Relaxed structures from a DFT study of the coincidence interface of Cu(111) with N-terminated wurtzite AlN(000-1)

They can include metastable forms and reference structures, such as a clean host or a free molecule. Learned potentials proposed many of the starting structures, and made any amorphous part.

A slab (Al36Cu48N36), relaxed in r2SCAN with the first 18 atoms held:
120
Lattice="8.849 2.1896 0 -6.3207 6.5687 0 0 0 28.5712" pbc="T T F"
N 1.261 1.214 21.983
N 4.211 1.944 21.983
N 7.161 2.674 21.983
N -0.845 3.403 21.983
N 2.104 4.133 21.983
N 5.054 4.863 21.983
N -2.952 5.593 21.983
N -0.003 6.323 21.983
N 2.947 7.053 21.983
Al 0.84 2.917 22.573
Al 3.79 3.647 22.573
Al 6.739 4.377 22.573
Al -1.267 5.106 22.573
Al 1.683 5.836 22.573
Al 4.632 6.566 22.573
Al -3.374 7.296 22.573
Al -0.424 8.026 22.573
Al 2.526 8.756 22.573
Cu -1.685 2.431 6.506
Cu 0.839 2.427 6.506
Cu 3.371 2.432 6.508
Cu 5.901 2.435 6.503
Cu 8.423 2.433 6.506
Cu -2.955 4.621 6.508
Cu -0.423 4.614 6.503
Cu 2.106 4.616 6.536
Cu 4.635 4.623 6.536
Cu -4.222 6.811 6.503
Cu -1.688 6.809 6.476
Cu 0.84 6.807 6.508
Cu 3.365 6.81 6.536
Cu 2.105 1.712 8.545
Cu 4.657 1.702 8.521
Cu -1.699 3.885 8.545
Cu -2.966 6.1 8.521
Cu -0.435 6.058 8.521
Cu 0.849 8.262 8.545
Cu -0.424 1.7 8.565
Cu 0.837 3.863 8.557
Cu 3.388 3.886 8.573
Cu 5.921 3.901 8.557
Cu -5.502 6.096 8.557
Cu 2.091 6.064 8.573
Cu 4.626 6.099 8.573
Cu 0.876 1.031 10.644
Cu 3.424 1.027 10.563
Cu 4.723 3.133 10.606
Cu 7.195 3.099 10.644
Cu -2.999 3.192 10.647
Cu -0.494 3.162 10.644
Cu 2.154 3.184 10.647
Cu 0.771 5.285 10.606
Cu 3.368 5.35 10.643
Cu -4.238 5.442 10.606
Cu -1.765 5.37 10.563
Cu -0.403 7.463 10.563
Cu 2.1 7.484 10.647
Cu 5.941 2.099 12.609
Cu -1.884 2.308 12.629
Cu 8.629 2.322 12.629
Cu 0.832 2.661 12.629
Cu 3.626 3.832 12.602
Cu -0.733 4.747 12.609
Cu 1.924 5.885 12.602
Cu 4.554 6.332 12.602
Cu -3.952 7.014 12.609
N 5.888 1.493 14.461
N 3.776 3.65 14.512
N -1.231 5.096 14.461
N 1.692 5.847 14.512
N 4.637 6.552 14.512
N -3.4 7.27 14.461
N -2.101 2.197 14.553
N 8.834 2.19 14.553
N 0.844 2.905 14.553
Al 4.185 1.928 14.97
Al 2.094 4.14 15.039
Al 5.053 4.851 15.039
Al -2.925 5.578 14.97
Al -0.003 6.354 14.97
Al 2.958 7.058 15.039
Al 1.262 1.203 15.068
Al 7.151 2.679 15.068
Al -0.836 3.409 15.068
N 1.263 1.21 17.004
N 4.201 1.938 16.95
N 7.156 2.674 17.004
N -0.842 3.407 17.004
N 2.1 4.138 16.987
N 5.052 4.858 16.987
N -2.942 5.587 16.95
N -0.003 6.335 16.95
N 2.953 7.054 16.987
Al 5.883 1.457 17.519
Al 0.844 2.917 17.538
Al 3.786 3.639 17.518
Al -4.208 4.378 17.518
Al 6.737 4.38 17.538
Al -1.26 5.118 17.519
Al 1.678 5.843 17.518
Al -3.367 7.285 17.519
Al 2.524 8.752 17.538
N 0.842 2.916 19.483
N 3.789 3.643 19.472
N -4.213 4.378 19.472
N 6.739 4.378 19.483
N -1.265 5.111 19.472
N 1.68 5.839 19.472
N -3.371 7.292 19.472
N -0.429 8.026 19.472
N 2.524 8.755 19.483
Al 1.264 1.212 20.021
Al 4.209 1.942 20.023
Al 7.158 2.673 20.021
Al -0.845 3.406 20.021
Al 2.105 4.136 20.02
Al 5.052 4.863 20.02
Al -2.95 5.592 20.023
Al -0.003 6.326 20.023
Al 2.949 7.051 20.02

A slab (Al36Cu48N36), relaxed in r2SCAN with the first 18 atoms held:
120
Lattice="8.849 2.1896 0 -6.3207 6.5687 0 0 0 28.5712" pbc="T T F"
N -0.422 1.698 21.983
N 2.527 2.427 21.983
N 5.477 3.157 21.983
N -2.529 3.887 21.983
N 0.421 4.617 21.983
N 3.37 5.347 21.983
N -4.636 6.077 21.983
N -1.686 6.807 21.983
N 1.263 7.536 21.983
Al 0.842 2.914 22.573
Al 3.792 3.644 22.573
Al 6.741 4.374 22.573
Al -1.265 5.104 22.573
Al 1.685 5.833 22.573
Al 4.634 6.563 22.573
Al -3.372 7.293 22.573
Al -0.422 8.023 22.573
Al 2.527 8.753 22.573
Cu 0.421 0.236 6.49
Cu -0.85 2.426 6.492
Cu 1.686 2.419 6.485
Cu 4.216 2.424 6.541
Cu 6.743 2.432 6.541
Cu -2.116 4.621 6.485
Cu 0.421 4.617 6.456
Cu 2.953 4.612 6.492
Cu 5.472 4.616 6.541
Cu -3.374 6.808 6.49
Cu -0.841 6.813 6.492
Cu 1.692 6.812 6.485
Cu 4.215 6.808 6.49
Cu 0.406 1.688 8.517
Cu -0.865 3.906 8.496
Cu 1.678 3.859 8.496
Cu -4.636 6.077 8.544
Cu -2.109 6.094 8.517
Cu 0.448 6.085 8.496
Cu 2.965 6.069 8.517
Cu 2.944 1.673 8.56
Cu 5.503 1.694 8.582
Cu -3.391 3.904 8.56
Cu 4.197 3.867 8.582
Cu 6.731 3.911 8.582
Cu 1.709 8.275 8.56
Cu 0.342 3.182 10.511
Cu 1.702 5.267 10.511
Cu -0.783 5.402 10.511
Cu -0.885 1.01 10.64
Cu 1.601 0.965 10.621
Cu 2.873 3.083 10.639
Cu -2.135 3.26 10.639
Cu 4.197 5.29 10.64
Cu -3.332 5.421 10.621
Cu 0.523 7.508 10.639
Cu 2.993 7.465 10.621
Cu -2.05 7.551 10.64
Cu 5.477 3.157 10.662
Cu 0.192 0.075 12.614
Cu 5.671 1.621 12.62
Cu 1.212 2.486 12.588
Cu 4.05 3.757 12.62
Cu 6.711 4.094 12.62
Cu -1.821 4.997 12.588
Cu 1.87 6.368 12.588
Cu 4.468 6.69 12.614
Cu -3.398 7.086 12.614
N 5.883 1.457 14.53
N 0.869 2.902 14.454
N 3.802 3.656 14.53
N 6.747 4.359 14.53
N -1.29 5.086 14.454
N 1.682 5.864 14.454
N -6.315 6.568 14.541
N 4.627 6.567 14.541
N -3.371 7.285 14.541
Al 0.421 4.617 14.91
Al -0.406 1.712 15.024
Al 2.545 2.431 15.032
Al -2.535 3.871 15.032
Al 3.35 5.354 15.024
Al -1.682 6.786 15.024
Al 1.252 7.55 15.032
Al 5.477 3.157 15.068
Al -4.636 6.077 15.07
N 0.421 4.617 16.921
N -0.416 1.704 16.98
N 2.533 2.428 16.982
N 5.477 3.157 17.006
N -2.531 3.882 16.982
N 3.361 5.349 16.98
N -4.636 6.077 17.006
N -1.684 6.798 16.98
N 1.26 7.541 16.982
Al -2.102 2.184 17.532
Al 8.845 2.189 17.53
Al 0.845 2.926 17.512
Al 3.789 3.649 17.532
Al -1.256 5.095 17.512
Al 1.672 5.83 17.512
Al 4.632 6.559 17.53
Al -3.366 7.293 17.53
Al -0.425 8.018 17.532
N 0.843 2.919 19.469
N 3.791 3.646 19.48
N 6.744 4.374 19.48
N -1.262 5.1 19.469
N 1.68 5.832 19.469
N 4.634 6.561 19.479
N -3.37 7.294 19.479
N -0.423 8.021 19.48
N 2.526 8.754 19.479
Al -0.419 1.701 20.021
Al 2.527 2.429 20.021
Al 5.477 3.157 20.021
Al -2.528 3.887 20.021
Al 0.421 4.617 20.025
Al 3.366 5.348 20.021
Al -4.636 6.077 20.019
Al -1.685 6.803 20.021
Al 1.263 7.535 20.021

A slab (Al36Cu49N36), relaxed in r2SCAN with the first 18 atoms held:
121
Lattice="8.849 2.1896 0 -6.3207 6.5687 0 0 0 28.5712" pbc="T T F"
N 1.268 1.209 21.983
N 4.218 1.939 21.983
N 7.167 2.669 21.983
N -0.839 3.399 21.983
N 2.111 4.129 21.983
N 5.06 4.859 21.983
N -2.946 5.589 21.983
N 0.004 6.318 21.983
N 2.953 7.048 21.983
Al 0.847 2.912 22.573
Al 3.796 3.642 22.573
Al 6.746 4.372 22.573
Al -1.26 5.102 22.573
Al 1.689 5.832 22.573
Al 4.639 6.562 22.573
Al -3.367 7.292 22.573
Al -0.418 8.021 22.573
Al 2.532 8.751 22.573
Cu -0.84 0.963 6.493
Cu 1.685 0.965 6.509
Cu -2.1 3.159 6.489
Cu 0.42 3.157 6.489
Cu 2.95 3.157 6.489
Cu 5.482 3.156 6.475
Cu -3.367 5.349 6.509
Cu -0.835 5.349 6.489
Cu 1.691 5.34 6.489
Cu 4.221 5.346 6.493
Cu -2.105 7.537 6.493
Cu 0.426 7.531 6.489
Cu 2.957 7.532 6.509
Cu 0.415 0.222 8.549
Cu -0.839 2.415 8.54
Cu 1.67 2.438 8.531
Cu 4.21 2.441 8.519
Cu 6.736 2.411 8.519
Cu -2.082 4.626 8.531
Cu 0.425 4.615 8.532
Cu 2.963 4.621 8.54
Cu 5.499 4.614 8.519
Cu -3.374 6.821 8.549
Cu -0.848 6.81 8.54
Cu 1.688 6.782 8.531
Cu 4.235 6.803 8.549
Cu 0.425 1.645 10.623
Cu 5.419 1.707 10.596
Cu 2.928 1.769 10.578
Cu -0.808 3.845 10.61
Cu 6.768 3.826 10.596
Cu -3.291 3.871 10.578
Cu 1.709 3.932 10.61
Cu 4.258 3.934 10.596
Cu -4.631 6.075 10.628
Cu -2.147 6.101 10.623
Cu 0.375 6.069 10.61
Cu 2.998 6.101 10.623
Cu 1.638 8.206 10.578
Cu -2.042 2.985 12.603
Cu 0.58 3.048 12.608
Cu 3.071 3.294 12.603
Cu -4.372 4.56 12.589
Cu -1.01 5.265 12.608
Cu 1.705 5.533 12.608
Cu -6.073 6.608 12.589
Cu -3.449 7.057 12.589
Cu 0.246 7.567 12.603
Cu 5.482 3.156 12.651
N 5.937 1.469 14.438
N 3.793 3.604 14.438
N 6.715 4.394 14.438
N 0.013 0.004 14.508
N 0.834 2.912 14.536
N -1.254 5.113 14.536
N 1.696 5.821 14.536
N 4.624 6.564 14.508
N -3.362 7.278 14.508
Al 1.279 1.212 15.032
Al 4.235 1.909 15
Al 7.185 2.699 15
Al -0.851 3.403 15.049
Al 2.113 4.117 15.049
Al 5.026 4.859 15
Al -2.949 5.577 15.032
Al 0.013 6.326 15.049
Al 2.946 7.057 15.032
N 1.274 1.211 16.98
N 4.229 1.933 16.953
N 7.167 2.682 16.953
N -0.847 3.397 16.984
N 2.116 4.123 16.984
N 5.049 4.852 16.953
N -2.947 5.583 16.98
N 0.006 6.326 16.984
N 2.949 7.053 16.98
Al 5.911 1.462 17.529
Al 0.844 2.909 17.53
Al 3.8 3.631 17.529
Al 6.734 4.374 17.529
Al -1.262 5.106 17.53
Al 1.693 5.831 17.53
Al -6.318 6.568 17.523
Al 4.634 6.558 17.523
Al -3.361 7.289 17.523
N 0.845 2.913 19.472
N 3.798 3.638 19.469
N 6.742 4.373 19.469
N -1.259 5.103 19.472
N 1.69 5.83 19.472
N 4.638 6.559 19.468
N -3.364 7.292 19.468
N -0.415 8.025 19.469
N 2.53 8.753 19.468
Al 1.269 1.209 20.024
Al 4.219 1.937 20.03
Al 7.168 2.672 20.03
Al -0.84 3.399 20.026
Al 2.111 4.127 20.026
Al 5.058 4.858 20.03
Al -2.947 5.588 20.024
Al 0.005 6.319 20.026
Al 2.953 7.049 20.024

A slab (Al36Cu49N36), relaxed in r2SCAN with the first 18 atoms held:
121
Lattice="8.849 2.1896 0 -6.3207 6.5687 0 0 0 28.5712" pbc="T T F"
N -0.425 1.7 21.983
N 2.525 2.43 21.983
N 5.475 3.16 21.983
N -2.532 3.889 21.983
N 0.418 4.619 21.983
N 3.368 5.349 21.983
N -4.638 6.079 21.983
N -1.689 6.809 21.983
N 1.261 7.539 21.983
Al 0.84 2.916 22.573
Al 3.789 3.646 22.573
Al 6.739 4.376 22.573
Al -1.267 5.106 22.573
Al 1.682 5.836 22.573
Al 4.632 6.566 22.573
Al -3.374 7.295 22.573
Al -0.425 8.025 22.573
Al 2.525 8.755 22.573
Cu 1.261 1.213 6.515
Cu 3.789 1.218 6.493
Cu -2.531 3.401 6.482
Cu -0.007 3.4 6.493
Cu 2.518 3.405 6.493
Cu 5.051 3.403 6.482
Cu 7.584 3.396 6.493
Cu -3.79 5.598 6.493
Cu -1.264 5.594 6.478
Cu 1.258 5.595 6.478
Cu 3.791 5.594 6.482
Cu -0.004 7.778 6.478
Cu 2.529 7.78 6.493
Cu -1.277 2.647 8.522
Cu 3.772 2.694 8.522
Cu 6.309 2.659 8.527
Cu -2.515 4.862 8.527
Cu -0.006 4.864 8.522
Cu 2.517 4.877 8.527
Cu 5.053 4.863 8.522
Cu 1.261 7.049 8.522
Cu -1.265 7.054 8.522
Cu 3.816 7.057 8.522
Cu -0.001 0.465 8.55
Cu 1.243 2.68 8.55
Cu -3.781 7.064 8.55
Cu -0.025 1.895 10.615
Cu 7.535 1.92 10.618
Cu 2.494 1.986 10.615
Cu 4.972 1.955 10.569
Cu -3.735 4.122 10.595
Cu -1.237 4.057 10.569
Cu 6.277 4.085 10.595
Cu 1.264 4.185 10.618
Cu 3.768 4.191 10.595
Cu -5.008 6.328 10.615
Cu -2.488 6.293 10.618
Cu -0.003 6.322 10.609
Cu 2.575 6.387 10.569
Cu -0.024 0.293 12.608
Cu -1.386 2.537 12.605
Cu 1.106 2.786 12.608
Cu 3.731 2.844 12.605
Cu -1.18 5.339 12.58
Cu 1.437 5.795 12.58
Cu 3.966 7.017 12.605
Cu -3.62 7.13 12.608
Cu -0.267 7.833 12.58
Cu 5.053 4.863 12.652
N -2.107 2.225 14.44
N 3.821 3.624 14.44
N 4.597 6.549 14.44
N 8.839 2.198 14.536
N 0.853 2.917 14.536
N -1.272 5.12 14.502
N 1.673 5.824 14.502
N -3.381 7.284 14.536
N -0.41 8.023 14.502
Al -0.427 1.713 15.048
Al 2.537 2.425 15.048
Al 5.51 3.159 14.999
Al -2.549 3.921 14.999
Al 0.407 4.618 15.028
Al 3.349 5.319 14.999
Al -4.649 6.071 15.048
Al -1.685 6.82 15.028
Al 1.268 7.53 15.028
N -0.43 1.706 16.983
N 2.533 2.431 16.983
N 5.486 3.166 16.952
N -2.543 3.896 16.952
N 0.412 4.618 16.978
N 3.368 5.336 16.952
N -4.641 6.071 16.983
N -1.687 6.815 16.978
N 1.265 7.534 16.978
Al 5.901 1.46 17.521
Al -2.114 2.198 17.528
Al 8.841 2.187 17.529
Al 0.842 2.92 17.529
Al 3.801 3.644 17.528
Al -1.273 5.108 17.521
Al 1.683 5.83 17.521
Al 4.624 6.556 17.528
Al -3.373 7.291 17.529
N 5.897 1.459 19.468
N 8.845 2.188 19.472
N 0.841 2.916 19.472
N 3.794 3.646 19.469
N 6.737 4.38 19.469
N -1.27 5.105 19.468
N 1.684 5.834 19.468
N 4.629 6.562 19.469
N -3.375 7.294 19.472
Al -0.425 1.701 20.026
Al 2.527 2.429 20.026
Al 5.477 3.16 20.03
Al -2.533 3.891 20.03
Al 0.417 4.62 20.024
Al 3.367 5.347 20.03
Al -4.64 6.078 20.026
Al -1.688 6.81 20.024
Al 1.261 7.538 20.024

A slab (Al36Cu50N36), relaxed in r2SCAN with the first 18 atoms held:
122
Lattice="8.849 2.1896 0 -6.3207 6.5687 0 0 0 28.5712" pbc="T T F"
N 1.263 1.207 21.983
N 4.213 1.937 21.983
N 7.162 2.666 21.983
N -0.844 3.396 21.983
N 2.106 4.126 21.983
N 5.055 4.856 21.983
N -2.951 5.586 21.983
N -0.001 6.316 21.983
N 2.949 7.046 21.983
Al 0.842 2.91 22.573
Al 3.791 3.64 22.573
Al 6.741 4.369 22.573
Al -1.265 5.099 22.573
Al 1.684 5.829 22.573
Al 4.634 6.559 22.573
Al -3.372 7.289 22.573
Al -0.423 8.019 22.573
Al 2.527 8.749 22.573
Cu -2.531 4.371 6.448
Cu -0.001 4.368 6.448
Cu -1.264 6.56 6.448
Cu -1.265 2.181 6.452
Cu 1.264 2.175 6.459
Cu 3.795 2.18 6.463
Cu 6.323 2.183 6.459
Cu 2.525 4.366 6.463
Cu 5.053 4.373 6.463
Cu -3.793 6.558 6.452
Cu 1.262 6.559 6.452
Cu 3.787 6.56 6.459
Cu 2.527 8.749 6.453
Cu -0.006 1.444 8.499
Cu 2.536 1.442 8.496
Cu 5.076 1.45 8.499
Cu -1.275 3.642 8.49
Cu 1.253 3.621 8.499
Cu 3.791 3.64 8.502
Cu 6.322 3.652 8.496
Cu -5.06 5.836 8.499
Cu -2.523 5.837 8.49
Cu 0.002 5.82 8.49
Cu 2.516 5.825 8.496
Cu 5.045 5.847 8.499
Cu 1.27 8.017 8.499
Cu -1.265 5.099 10.547
Cu 1.259 0.753 10.578
Cu -2.588 2.938 10.563
Cu -0.067 2.884 10.573
Cu 2.539 2.892 10.556
Cu 5.065 2.929 10.556
Cu 7.557 2.89 10.578
Cu 1.268 5.034 10.563
Cu 3.77 5.098 10.556
Cu -3.783 5.169 10.573
Cu 0.054 7.245 10.573
Cu -2.475 7.326 10.563
Cu 2.557 7.275 10.578
Cu 3.791 3.64 12.526
Cu -1.543 2.118 12.591
Cu 6.183 2.067 12.571
Cu 1.233 2.355 12.571
Cu -2.507 4.43 12.595
Cu -0.065 4.358 12.595
Cu 1.456 6.35 12.591
Cu -1.224 6.509 12.595
Cu 3.958 6.497 12.571
Cu -3.709 6.831 12.591
Cu 2.527 8.749 12.595
N -1.265 5.099 14.424
N -2.08 2.179 14.495
N 0.85 2.92 14.452
N 3.791 3.64 14.456
N 1.671 5.854 14.495
N 4.638 6.547 14.452
N -3.387 7.265 14.495
N -0.435 8.021 14.452
N 2.527 8.749 14.56
Al 1.26 1.211 15.045
Al 4.192 1.935 14.977
Al 7.16 2.662 15.045
Al -0.831 3.392 15.04
Al 2.115 4.145 14.977
Al 5.067 4.839 14.977
Al -2.961 5.577 15.04
Al -0.004 6.329 15.04
Al 2.954 7.045 15.045
N 4.208 1.934 16.941
N 2.105 4.132 16.941
N 5.06 4.854 16.941
N 1.263 1.215 16.979
N 7.155 2.662 16.979
N -0.836 3.404 16.966
N -2.948 5.576 16.966
N -0.011 6.318 16.966
N 2.956 7.042 16.979
Al 0.851 2.919 17.53
Al 3.791 3.64 17.5
Al 6.74 4.371 17.519
Al -1.265 5.099 17.542
Al 1.683 5.827 17.519
Al 4.637 6.546 17.53
Al -3.37 7.289 17.519
Al -0.436 8.022 17.53
Al 2.527 8.749 17.524
N 0.843 2.913 19.467
N 3.791 3.64 19.453
N 6.742 4.372 19.461
N -1.265 5.099 19.471
N 1.682 5.829 19.461
N 4.636 6.556 19.467
N -3.371 7.287 19.461
N -0.426 8.018 19.467
N 2.527 8.749 19.466
Al 1.264 1.207 20.026
Al 4.21 1.938 20.028
Al 7.162 2.667 20.026
Al -0.843 3.395 20.032
Al 2.109 4.128 20.028
Al 5.055 4.852 20.028
Al -2.952 5.586 20.032
Al -0.001 6.317 20.032
Al 2.948 7.045 20.026

A slab (Al36Cu50N36), relaxed in r2SCAN with the first 18 atoms held:
122
Lattice="8.849 2.1896 0 -6.3207 6.5687 0 0 0 28.5712" pbc="T T F"
N -0.429 1.698 21.983
N 2.521 2.428 21.983
N 5.471 3.158 21.983
N -2.536 3.888 21.983
N 0.414 4.618 21.983
N 3.364 5.348 21.983
N -4.643 6.077 21.983
N -1.693 6.807 21.983
N 1.257 7.537 21.983
Al 0.835 2.915 22.573
Al 3.785 3.645 22.573
Al 6.735 4.374 22.573
Al -1.272 5.104 22.573
Al 1.678 5.834 22.573
Al 4.628 6.564 22.573
Al -3.378 7.294 22.573
Al -0.429 8.024 22.573
Al 2.521 8.754 22.573
Cu -0.854 1.932 6.406
Cu 1.677 1.939 6.449
Cu -2.121 4.139 6.406
Cu 0.424 4.133 6.406
Cu 5.469 4.134 6.449
Cu -0.847 6.321 6.449
Cu 4.206 1.942 6.47
Cu 6.734 1.93 6.461
Cu 2.952 4.136 6.461
Cu -5.909 6.313 6.456
Cu -3.388 6.327 6.461
Cu 1.686 6.323 6.456
Cu 4.201 6.327 6.456
Cu -0.85 3.401 8.395
Cu 0.391 1.193 8.473
Cu 2.935 1.209 8.511
Cu 1.687 3.398 8.474
Cu 4.207 3.409 8.511
Cu 6.728 3.395 8.474
Cu -4.65 5.593 8.525
Cu -2.116 5.6 8.474
Cu 0.442 5.581 8.473
Cu 2.948 5.596 8.525
Cu 5.466 5.62 8.473
Cu -0.844 7.776 8.511
Cu 1.68 7.773 8.525
Cu -2.095 2.717 10.45
Cu 0.365 2.665 10.45
Cu -0.82 4.822 10.45
Cu 1.605 0.513 10.581
Cu 2.929 2.65 10.579
Cu 5.459 2.693 10.579
Cu 7.917 2.676 10.604
Cu 1.715 4.788 10.604
Cu -3.334 4.929 10.604
Cu 4.27 4.909 10.581
Cu -2.09 7.05 10.579
Cu 0.424 6.971 10.581
Cu 2.942 7.051 10.63
Cu -0.85 3.401 12.52
Cu 6.572 1.674 12.605
Cu 4.206 1.942 12.615
Cu 1.401 2.308 12.554
Cu 3.255 4.124 12.605
Cu 5.926 4.188 12.554
Cu -1.029 5.898 12.554
Cu 1.707 6.138 12.604
Cu -6.079 6.387 12.604
Cu 4.35 6.437 12.604
Cu -3.529 6.595 12.605
N 0.827 2.885 14.402
N 6.713 4.396 14.402
N -1.242 5.112 14.402
N 5.898 1.48 14.495
N 3.76 3.637 14.495
N 1.684 5.841 14.534
N 4.619 6.565 14.534
N -3.36 7.276 14.495
N 2.524 8.745 14.534
Al -0.454 1.693 14.972
Al 2.503 2.411 15.033
Al 5.465 3.182 15.033
Al -2.528 3.912 14.972
Al 0.431 4.599 14.972
Al -1.669 6.8 15.033
Al 3.362 5.35 15.062
Al -4.644 6.075 15.062
Al 1.26 7.537 15.062
N -0.441 1.703 16.936
N -2.526 3.896 16.936
N 0.416 4.605 16.936
N 2.515 2.421 16.965
N 5.467 3.167 16.965
N 3.365 5.344 16.991
N -4.64 6.08 16.991
N -1.684 6.806 16.965
N 1.253 7.538 16.991
Al 5.891 1.462 17.534
Al -2.115 2.196 17.518
Al 8.838 2.195 17.523
Al 0.825 2.909 17.518
Al 3.779 3.64 17.534
Al -1.261 5.099 17.518
Al 1.671 5.826 17.523
Al 4.638 6.562 17.523
Al -3.372 7.291 17.534
N 5.89 1.458 19.469
N 8.841 2.189 19.465
N 0.833 2.913 19.46
N 3.783 3.641 19.469
N 6.734 4.377 19.46
N -1.269 5.103 19.46
N 1.675 5.831 19.465
N 4.632 6.563 19.465
N -3.375 7.294 19.469
Al -0.431 1.699 20.031
Al 2.519 2.427 20.031
Al 5.47 3.161 20.031
Al -2.534 3.889 20.031
Al 0.414 4.615 20.031
Al 3.363 5.348 20.025
Al -4.643 6.077 20.025
Al -1.69 6.806 20.031
Al 1.257 7.537 20.025

A slab (Al36Cu51N36), relaxed in r2SCAN with the first 18 atoms held:
123
Lattice="8.849 2.1896 0 -6.3207 6.5687 0 0 0 28.5712" pbc="T T F"
N 1.264 1.21 21.983
N 4.213 1.94 21.983
N 7.163 2.67 21.983
N -0.843 3.4 21.983
N 2.106 4.13 21.983
N 5.056 4.86 21.983
N -2.95 5.589 21.983
N -0.001 6.319 21.983
N 2.949 7.049 21.983
Al 0.842 2.913 22.573
Al 3.792 3.643 22.573
Al 6.742 4.373 22.573
Al -1.265 5.103 22.573
Al 1.685 5.833 22.573
Al 4.635 6.563 22.573
Al -3.372 7.292 22.573
Al -0.422 8.022 22.573
Al 2.528 8.752 22.573
Cu -0.845 1.938 6.404
Cu 1.684 1.936 6.421
Cu 4.213 1.94 6.427
Cu 6.741 1.94 6.425
Cu -2.108 4.133 6.404
Cu 0.424 4.129 6.404
Cu 2.95 4.13 6.425
Cu 5.475 4.133 6.421
Cu -5.901 6.318 6.421
Cu -3.372 6.32 6.425
Cu -0.839 6.32 6.421
Cu 1.687 6.319 6.421
Cu 4.213 6.321 6.421
Cu -0.843 3.4 8.442
Cu 0.406 1.201 8.457
Cu 2.947 1.203 8.467
Cu 1.679 3.392 8.452
Cu 4.208 3.405 8.467
Cu 6.738 3.409 8.452
Cu -4.639 5.589 8.469
Cu -2.098 5.589 8.452
Cu 0.437 5.581 8.457
Cu 2.951 5.592 8.469
Cu 5.477 5.607 8.457
Cu -0.836 7.781 8.467
Cu 1.687 7.776 8.469
Cu 1.643 0.484 10.535
Cu 0.396 2.646 10.504
Cu 2.951 2.637 10.517
Cu -2.116 2.704 10.504
Cu 5.448 2.685 10.517
Cu 7.943 2.651 10.545
Cu -0.81 4.85 10.504
Cu 1.733 4.815 10.545
Cu -3.357 4.924 10.545
Cu 4.238 4.894 10.535
Cu 0.438 7.011 10.535
Cu -2.08 7.067 10.517
Cu 2.949 7.049 10.564
Cu 6.516 1.806 12.543
Cu 1.624 2.02 12.545
Cu 3.178 4.001 12.543
Cu 5.578 4.143 12.545
Cu -0.882 6.226 12.545
Cu -3.374 6.582 12.543
Cu -0.916 1.932 12.555
Cu 0.464 4.071 12.555
Cu -2.078 4.196 12.555
Cu 1.726 6.195 12.586
Cu -6.028 6.346 12.586
Cu 4.301 6.417 12.586
N 0.849 2.912 14.427
N 3.785 3.661 14.432
N 6.738 4.368 14.427
N -1.267 5.109 14.427
N -3.383 7.278 14.432
N -0.403 8.019 14.432
N 1.682 5.84 14.542
N -6.314 6.562 14.542
N 4.63 6.556 14.542
Al 4.213 1.94 14.91
Al 1.27 1.205 15.042
Al 7.164 2.665 15.031
Al -0.843 3.4 15.009
Al 2.11 4.133 15.031
Al 5.048 4.856 15.042
Al -2.955 5.591 15.031
Al 0 6.328 15.042
Al 2.949 7.049 15.067
N 4.213 1.94 16.907
N -0.843 3.4 16.943
N 1.269 1.218 16.968
N 7.161 2.673 16.965
N 2.105 4.126 16.965
N 5.06 4.852 16.968
N -2.946 5.59 16.965
N -0.01 6.32 16.968
N 2.949 7.049 16.999
Al 5.887 1.46 17.517
Al 0.842 2.916 17.535
Al 3.793 3.63 17.517
Al 6.744 4.372 17.535
Al -1.266 5.101 17.535
Al 1.681 5.831 17.531
Al 4.638 6.56 17.531
Al -3.36 7.3 17.517
Al 2.529 8.756 17.531
N 0.84 2.915 19.465
N 3.792 3.639 19.458
N 6.744 4.375 19.465
N -1.264 5.1 19.465
N 1.682 5.831 19.467
N 4.638 6.561 19.467
N -3.368 7.294 19.458
N -0.425 8.024 19.458
N 2.528 8.756 19.467
Al 1.266 1.211 20.031
Al 4.213 1.94 20.035
Al 7.162 2.669 20.032
Al -0.843 3.4 20.04
Al 2.107 4.129 20.032
Al 5.055 4.857 20.031
Al -2.95 5.591 20.032
Al -0.002 6.321 20.031
Al 2.949 7.049 20.028
